Relaxed surfaces of FeCoAl2 (P4/mmm)

Miller indices refer to the conventional cell with roughly a = 4.0 Å, c = 2.8 Å. A slab's termination, or an adsorbate's site, needn't be the most stable one. Unless it was free, the lattice is the bulk crystal's, which may come from another functional.

A (111) slab (10 Al, 5 Co and 5 Fe atoms, net moment 7.3 μB), relaxed in RPBE:
20
Lattice="4.9956 0 0 1.6371 4.7197 0 0 0 22.2799" pbc="T T F"
Al 4.093 1.049 6.91
Al 2.332 3.523 6.91
Co 1.608 1.144 7.121
Fe 4.805 3.419 7.175
Fe 3.419 2.433 8.971
Co 0.026 0.019 9.098
Al 2.534 0.079 9.142
Al 0.905 2.368 9.142
Fe 1.721 1.225 11.14
Al 4.219 1.225 11.14
Al 2.54 3.585 11.14
Co 5.038 3.585 11.14
Al 2.537 0.082 13.137
Al 0.909 2.37 13.137
Co 3.417 2.431 13.182
Fe 0.023 0.017 13.309
Fe 5.27 3.75 15.105
Co 1.834 1.305 15.159
Al 4.346 1.401 15.37
Al 2.748 3.646 15.37

A (111) slab with C added as an adsorbate (30 Al, 1 C, 15 Co and 15 Fe atoms, net moment 18 μB), relaxed in RPBE with the first 36 atoms held:
61
Lattice="6.6327 4.7197 0 -1.7213 9.4394 0 0 0 22.2799" pbc="T T F"
Al 2.332 3.523 5.66
Al 0.734 5.768 5.66
Al 5.73 5.768 5.66
Al -1.027 8.243 5.66
Al 3.969 8.243 5.66
Al 2.371 10.488 5.66
Co 1.608 1.144 5.871
Fe -0.19 3.419 5.925
Fe 4.805 3.419 5.925
Co 3.245 5.864 5.871
Fe 1.447 8.139 5.925
Co 4.883 10.584 5.871
Fe 3.419 2.433 7.721
Fe 0.061 7.153 7.721
Fe 5.056 7.153 7.721
Co 0.026 0.019 7.848
Co 1.663 4.738 7.848
Co 3.3 9.458 7.848
Al 0.905 2.368 7.892
Al -0.825 4.799 7.892
Al 4.171 4.799 7.892
Al 2.542 7.087 7.892
Al 0.812 9.519 7.892
Al 4.18 11.807 7.892
Fe 1.721 1.225 9.89
Co 0.042 3.585 9.89
Al 2.54 3.585 9.89
Co 5.038 3.585 9.89
Al 0.861 5.945 9.89
Fe 3.358 5.945 9.89
Al 5.856 5.945 9.89
Al -0.819 8.304 9.89
Co 1.679 8.304 9.89
Al 4.177 8.304 9.89
Al 2.498 10.664 9.89
Fe 4.996 10.664 9.89
Al 0.886 2.375 11.857
Al -0.85 4.8 11.884
Al 4.167 4.8 11.893
Al 2.556 7.123 11.898
Co 5.05 7.132 11.927
Al 0.86 9.502 11.889
Al 4.173 11.79 11.877
Co 3.388 2.424 11.957
Co 0.06 7.161 11.959
Fe 3.316 9.483 11.955
Fe 1.642 4.738 12.067
Fe -1.686 9.441 12.075
Fe 0.223 3.716 13.846
Fe 3.505 13.131 13.846
Co 3.429 5.997 13.92
Co 5.084 10.726 13.906
Co 1.79 1.304 13.957
Fe 1.76 8.393 13.953
Al 4.263 8.373 14.033
Al 2.723 3.635 14.13
Al 5.907 6.082 14.106
Al 2.627 10.74 14.067
Al 0.941 6.076 14.153
Al -0.693 8.306 14.172
C 0.954 9.548 14.946

A (111) slab with O added as an adsorbate (30 Al, 15 Co, 15 Fe and 1 O atoms, net moment 22.5 μB), relaxed in RPBE with the first 36 atoms held:
61
Lattice="6.6327 4.7197 0 -1.7213 9.4394 0 0 0 22.2799" pbc="T T F"
Al 2.332 3.523 5.66
Al 0.734 5.768 5.66
Al 5.73 5.768 5.66
Al -1.027 8.243 5.66
Al 3.969 8.243 5.66
Al 2.371 10.488 5.66
Co 1.608 1.144 5.871
Fe -0.19 3.419 5.925
Fe 4.805 3.419 5.925
Co 3.245 5.864 5.871
Fe 1.447 8.139 5.925
Co 4.883 10.584 5.871
Fe 3.419 2.433 7.721
Fe 0.061 7.153 7.721
Fe 5.056 7.153 7.721
Co 0.026 0.019 7.848
Co 1.663 4.738 7.848
Co 3.3 9.458 7.848
Al 0.905 2.368 7.892
Al -0.825 4.799 7.892
Al 4.171 4.799 7.892
Al 2.542 7.087 7.892
Al 0.812 9.519 7.892
Al 4.18 11.807 7.892
Fe 1.721 1.225 9.89
Co 0.042 3.585 9.89
Al 2.54 3.585 9.89
Co 5.038 3.585 9.89
Al 0.861 5.945 9.89
Fe 3.358 5.945 9.89
Al 5.856 5.945 9.89
Al -0.819 8.304 9.89
Co 1.679 8.304 9.89
Al 4.177 8.304 9.89
Al 2.498 10.664 9.89
Fe 4.996 10.664 9.89
Al 0.9 2.377 11.877
Al -0.802 4.791 11.868
Al 4.194 4.792 11.904
Co 0.063 7.137 11.923
Al 2.542 7.112 11.868
Co 5.043 7.16 11.923
Al 0.82 9.511 11.877
Al 4.18 11.831 11.904
Co 3.41 2.427 11.953
Fe 0.026 0.019 12.062
Fe 1.689 4.741 12.084
Fe 3.312 9.481 12.084
Co 1.782 1.268 13.874
Fe 0.289 3.768 13.862
Co 3.446 6.084 13.866
Fe 1.933 8.478 13.862
Co 5.156 10.701 13.866
Fe 5.324 3.789 13.951
Al 1 6.129 14.142
Al 5.964 6.165 14.068
Al -0.575 8.334 14.068
Al 4.397 8.376 14.142
Al 2.73 3.65 14.197
Al 2.622 10.823 14.197
O 4.093 2.913 15.199

A (111) slab (30 Al, 15 Co and 15 Fe atoms, net moment 21.8 μB), relaxed in RPBE with the first 36 atoms held:
60
Lattice="6.6327 4.7197 0 -1.7213 9.4394 0 0 0 22.2799" pbc="T T F"
Al 2.332 3.523 5.66
Al 0.734 5.768 5.66
Al 5.73 5.768 5.66
Al -1.027 8.243 5.66
Al 3.969 8.243 5.66
Al 2.371 10.488 5.66
Co 1.608 1.144 5.871
Fe -0.19 3.419 5.925
Fe 4.805 3.419 5.925
Co 3.245 5.864 5.871
Fe 1.447 8.139 5.925
Co 4.883 10.584 5.871
Fe 3.419 2.433 7.721
Fe 0.061 7.153 7.721
Fe 5.056 7.153 7.721
Co 0.026 0.019 7.848
Co 1.663 4.738 7.848
Co 3.3 9.458 7.848
Al 0.905 2.368 7.892
Al -0.825 4.799 7.892
Al 4.171 4.799 7.892
Al 2.542 7.087 7.892
Al 0.812 9.519 7.892
Al 4.18 11.807 7.892
Fe 1.721 1.225 9.89
Co 0.042 3.585 9.89
Al 2.54 3.585 9.89
Co 5.038 3.585 9.89
Al 0.861 5.945 9.89
Fe 3.358 5.945 9.89
Al 5.856 5.945 9.89
Al -0.819 8.304 9.89
Co 1.679 8.304 9.89
Al 4.177 8.304 9.89
Al 2.498 10.664 9.89
Fe 4.996 10.664 9.89
Al 0.916 2.376 11.886
Co 3.424 2.436 11.934
Al -0.814 4.805 11.887
Al 4.183 4.806 11.886
Al 2.552 7.096 11.887
Co 0.065 7.155 11.931
Co 5.06 7.156 11.931
Al 0.823 9.526 11.886
Al 4.19 11.816 11.886
Fe 0.032 0.023 12.056
Fe 1.67 4.741 12.058
Fe 3.305 9.463 12.058
Co 1.844 1.312 13.907
Fe 0.285 3.757 13.854
Fe 5.279 3.756 13.853
Co 3.481 6.035 13.907
Fe 1.921 8.477 13.854
Co 5.121 10.751 13.907
Al 2.758 3.655 14.124
Al 0.999 6.127 14.12
Al 5.992 6.127 14.118
Al -0.602 8.373 14.118
Al 4.395 8.375 14.12
Al 2.636 10.847 14.124
